Relaxed structures from a DFT study of these cases:
- a full inhibitor layer of benzotriazole (bound by benzotriazole + OH* → C6H4N3* + H2O) on amorphous SiO2 with 4.1 OH per nm²
- an inhibitor layer of benzotriazole (bound by benzotriazole + OH* → C6H4N3* + H2O) on amorphous SiO2 with 4.1 OH per nm²

They can include metastable forms and reference structures, such as a clean host or a free molecule. Learned potentials proposed many of the starting structures, and made any amorphous part.

A slab (H12O60Si29), relaxed in r2SCAN+rVV10 with the first 34 atoms held:
101
Lattice="12.0481 0 0 -0.1842 12.0409 0 0 0 30" pbc="T T F"
H 6.495 8.504 6
H 1.397 2.37 6.221
H 5.891 4.253 6.189
H 11.44 11.547 6.235
O 0.269 11.591 6.618
O 0.771 2.226 6.933
O 8.161 3.645 7.092
H 10.633 4.226 7.212
Si 6.606 3.958 7.436
Si 6.571 8.685 7.449
Si 0.771 0.764 7.654
O 7.192 10.182 7.744
H 2.94 4.14 7.884
Si 9.444 3.98 8.027
O 5.941 2.668 8.148
O 7.549 7.546 8.092
O 5.076 8.57 8.086
O 2.237 0.405 8.21
O 6.488 5.182 8.481
O 9.145 0.083 8.704
O 11.695 0.874 8.784
O 9.067 5.368 8.81
O 3.884 10.753 8.875
O 9.703 2.679 8.951
Si 7.654 6.183 8.968
Si 7.948 10.878 9.001
Si 3.326 0.06 9.346
Si 10.2 1.178 9.301
Si 4.285 9.267 9.312
O 8.806 9.659 9.647
O 2.968 8.441 9.835
O 6.863 11.426 10.101
O 5.329 9.28 10.562
O 2.308 11.819 10.685
Si 3.011 4.302 9.331
O 3.017 5.897 9.469
O 4.471 1.163 9.659
Si 5.359 2.515 9.662
O 4.379 3.745 9.988
O 1.799 3.61 10.157
O 7.313 6.456 10.52
Si 2.85 7.025 10.582
O 6.534 2.621 10.786
O 10.348 1.103 10.901
Si 9.185 9.477 11.218
O 1.411 6.8 11.293
O 10.663 10.027 11.477
O 11.727 3.286 11.553
O 4.133 7.038 11.589
Si 1.295 3.329 11.674
O 9.007 7.968 11.74
Si 7.095 11.498 11.706
O 9.039 3.18 11.773
Si 10.455 2.369 11.919
Si 4.977 8.399 11.922
O 7.971 0.862 12.032
Si 7.608 2.434 11.983
Si 7.676 7.066 11.963
Si 2.003 0.302 12.131
O 8.148 10.348 12.11
O 1.963 1.935 12.21
O 0.311 11.838 12.336
O 6.411 7.942 12.526
O 1.684 4.588 12.652
O 5.852 11.362 12.732
Si 1.161 6.134 12.76
Si 11.432 10.607 12.772
O 4.005 9.265 12.878
O 8.005 5.919 13.037
O 11.691 6.177 13.337
O 0.287 9.368 13.273
O 2.741 11.623 13.254
O 10.738 1.818 13.399
O 7.076 2.757 13.482
O 1.934 7.188 13.745
O 10.371 11.217 13.864
Si 3.363 10.294 13.958
Si 1.144 8.498 14.342
H 7.894 10.236 14.302
Si 5.937 11.31 14.389
Si 10.31 0.69 14.461
Si 8.561 5.722 14.545
O 9.325 4.303 14.744
O 8.754 0.98 14.801
Si 7.388 1.855 14.819
Si 11.271 6.564 14.894
O 9.676 6.869 14.852
O 2.271 9.518 14.881
O 7.125 10.332 14.874
O 4.542 10.741 14.948
O 6.209 0.773 14.968
H 8.914 3.738 15.423
O 0.044 7.897 15.37
O 7.326 5.729 15.609
H 6.724 6.476 15.625
O 11.239 0.913 15.765
H 11.267 4.559 15.788
O 11.711 5.402 15.924
O 7.481 2.849 16.1
H 6.956 3.66 16.104
H 11.317 0.207 16.409

A slab (C12H18N6O58Si29), relaxed in r2SCAN+rVV10 with the first 34 atoms held:
123
Lattice="12.0481 0 0 -0.1842 12.0409 0 0 0 30" pbc="T T F"
H 6.495 8.504 6
H 1.397 2.37 6.221
H 5.891 4.253 6.189
H 11.44 11.547 6.235
O 0.269 11.591 6.618
O 0.771 2.226 6.933
O 8.161 3.645 7.092
H 10.633 4.226 7.212
Si 6.606 3.958 7.436
Si 6.571 8.685 7.449
Si 0.771 0.764 7.654
O 7.192 10.182 7.744
H 2.94 4.14 7.884
Si 9.444 3.98 8.027
O 5.941 2.668 8.148
O 7.549 7.546 8.092
O 5.076 8.57 8.086
O 2.237 0.405 8.21
O 6.488 5.182 8.481
O 9.145 0.083 8.704
O 11.695 0.874 8.784
O 9.067 5.368 8.81
O 3.884 10.753 8.875
O 9.703 2.679 8.951
Si 7.654 6.183 8.968
Si 7.948 10.878 9.001
Si 3.326 0.06 9.346
Si 10.2 1.178 9.301
Si 4.285 9.267 9.312
O 8.806 9.659 9.647
O 2.968 8.441 9.835
O 6.863 11.426 10.101
O 5.329 9.28 10.562
O 2.308 11.819 10.685
Si 3.015 4.296 9.326
O 3.018 5.893 9.453
O 4.465 1.165 9.652
Si 5.359 2.512 9.668
O 4.382 3.749 9.985
O 1.802 3.595 10.143
O 7.307 6.446 10.524
Si 2.854 7.019 10.566
O 6.497 2.595 10.828
O 10.337 1.118 10.899
Si 9.2 9.482 11.22
O 1.406 6.781 11.263
O 11.708 3.325 11.513
O 10.675 10.016 11.541
O 4.135 7.028 11.576
O 8.981 3.211 11.715
Si 1.281 3.319 11.654
O 9.011 7.961 11.721
Si 7.105 11.483 11.714
Si 10.408 2.431 11.854
Si 7.662 7.096 11.949
Si 4.963 8.4 11.914
Si 7.578 2.43 12.029
Si 1.993 0.283 12.137
O 7.95 0.858 12.089
O 8.171 10.352 12.089
O 1.914 1.918 12.206
O 0.32 11.792 12.389
O 6.402 7.963 12.516
O 1.707 4.571 12.632
Si 1.185 6.12 12.731
O 5.863 11.272 12.726
O 3.967 9.248 12.855
Si 11.389 10.614 12.866
O 7.982 5.973 13.068
O 10.633 1.918 13.348
O 11.727 6.094 13.348
O 2.75 11.622 13.259
O 7.111 2.781 13.539
O 0.154 9.349 13.459
O 1.937 7.201 13.697
Si 3.363 10.282 13.949
O 10.326 11.328 13.893
Si 10.276 0.8 14.431
Si 1.139 8.461 14.395
Si 5.993 11.242 14.381
Si 8.535 5.879 14.567
O 6.32 0.701 14.904
Si 7.37 1.922 14.93
O 8.932 4.358 14.914
Si 11.332 6.436 14.909
O 9.761 6.873 14.89
O 2.283 9.49 14.881
O 7.204 10.349 14.927
O 4.565 10.704 14.922
O 8.844 1.182 15.03
H 7.131 9.383 15.042
O 0.161 7.701 15.455
N 11.616 1.094 15.587
H 11.78 4.249 15.598
H 9.609 4.267 15.6
N 0.125 2.317 15.699
N 7.205 6.368 15.658
N 6.755 7.616 15.77
O 11.519 5.152 15.871
N 0.327 0.078 15.996
C 1.34 2.068 16.22
O 7.057 2.743 16.262
H 6.969 3.719 16.277
H 2.35 4 16.302
C 1.459 0.664 16.418
N 6.579 5.461 16.411
C 2.423 2.932 16.473
C 5.755 7.525 16.67
C 2.646 0.092 16.91
C 3.588 2.343 16.898
H 4.996 9.547 16.911
H 4.478 2.943 17.04
C 3.696 0.946 17.127
C 5.643 6.165 17.07
H 2.544 11.064 17.057
C 4.911 8.512 17.209
H 4.652 0.556 17.454
C 4.68 5.755 18.01
C 3.968 8.089 18.112
H 4.605 4.725 18.329
C 3.853 6.73 18.507
H 3.29 8.811 18.55
H 3.092 6.463 19.229
